Relaxed crystal structures

VO (Cmcm), relaxed in r2SCAN+U:
{"group": "Cmcm", "cell": {"a": 2.917, "b": 5.195, "c": 5.27}, "sites": [["V", "4a", 0, 0, 0], ["O", "4c", 0, 0.3282, 0.25]]}
